Relaxed crystal structures

HfZrO2 (Cm), relaxed in r2SCAN:
{"group": "Cm", "cell": {"a": 10.511, "b": 6.366, "c": 5.256, "beta": 120}, "sites": [["Hf", "4b", 0, 0.2506, 0], ["Hf", "2a", 0.3334, 0, 0.3328], ["Zr", "2a", 0.8332, 0, 0.3338], ["Zr", "2a", 0.166, 0, 0.6649], ["Zr", "2a", 0.6673, 0, 0.6684], ["O", "4b", -0.0015, 0.2531, 0.4003], ["O", "4b", 0.2017, 0.2472, 0.0031], ["O", "4b", 0.2998, 0.2471, 0.5966]]}
